Relaxed crystal structures

CdSn2Br6 (R-3m), relaxed in r2SCAN+rVV10:
{"group": "R-3m", "cell": {"a": 4.16, "c": 57.437}, "sites": [["Cd", "3a", 0, 0, 0], ["Sn", "6c", 0, 0, 0.443], ["Br", "6c", 0, 0, 0.0791], ["Br", "6c", 0, 0, 0.1931], ["Br", "6c", 0, 0, 0.3076]]}

Sn2GeBr6 (R-3m), relaxed in r2SCAN+rVV10:
{"group": "R-3m", "cell": {"a": 4.179, "c": 57.31}, "sites": [["Ge", "3a", 0, 0, 0], ["Sn", "6c", 0, 0, 0.4431], ["Br", "6c", 0, 0, 0.0793], ["Br", "6c", 0, 0, 0.1931], ["Br", "6c", 0, 0, 0.3069]]}

Pb2SnBr6 (C2/m), relaxed in r2SCAN+rVV10:
{"group": "C2/m", "cell": {"a": 13.156, "b": 4.292, "c": 10.118, "beta": 88.27}, "sites": [["Sn", "2a", 0, 0, 0], ["Pb", "4i", 0.2379, 0.5, 0.2985], ["Br", "4i", 0.0761, 0, 0.2713], ["Br", "4i", 0.3513, 0, 0.0707], ["Br", "4i", 0.3598, 0, 0.4379]]}

PbBr2 (C2/m), relaxed in r2SCAN+rVV10:
{"group": "C2/m", "cell": {"a": 13.226, "b": 4.317, "c": 10.179, "beta": 88.04}, "sites": [["Pb", "2a", 0, 0, 0], ["Pb", "4i", 0.2371, 0.5, 0.3007], ["Br", "4i", 0.0772, 0, 0.2743], ["Br", "4i", 0.3487, 0, 0.0727], ["Br", "4i", 0.3591, 0, 0.4371]]}

Pb2SnBr6 (I4/mmm), relaxed in r2SCAN+rVV10:
{"group": "I4/mmm", "cell": {"a": 5.152, "c": 21.863}, "sites": [["Sn", "2a", 0, 0, 0], ["Pb", "4e", 0, 0, 0.3339], ["Br", "4d", 0, 0.5, 0.25], ["Br", "8g", 0, 0.5, 0.0822]]}

CdSn2Br6 (C2/m), relaxed in r2SCAN+rVV10:
{"group": "C2/m", "cell": {"a": 12.988, "b": 4.144, "c": 9.778, "beta": 89.79}, "sites": [["Cd", "2a", 0, 0, 0], ["Sn", "4i", 0.2282, 0.5, 0.2955], ["Br", "4i", 0.0687, 0, 0.2689], ["Br", "4i", 0.3628, 0, 0.0586], ["Br", "4i", 0.3577, 0, 0.4403]]}

HgSn2Br6 (C2/m), relaxed in r2SCAN+rVV10:
{"group": "C2/m", "cell": {"a": 12.935, "b": 4.162, "c": 9.886, "beta": 88.84}, "sites": [["Hg", "2a", 0, 0, 0], ["Sn", "4i", 0.2295, 0.5, 0.2987], ["Br", "4i", 0.0715, 0, 0.2718], ["Br", "4i", 0.3606, 0, 0.0607], ["Br", "4i", 0.3587, 0, 0.4402]]}

Sn2GeBr6 (C2/m), relaxed in r2SCAN+rVV10:
{"group": "C2/m", "cell": {"a": 12.985, "b": 4.156, "c": 9.811, "beta": 89.42}, "sites": [["Ge", "2a", 0, 0, 0], ["Sn", "4i", 0.23, 0.5, 0.2962], ["Br", "4i", 0.0705, 0, 0.2693], ["Br", "4i", 0.3609, 0, 0.0623], ["Br", "4i", 0.358, 0, 0.4404]]}
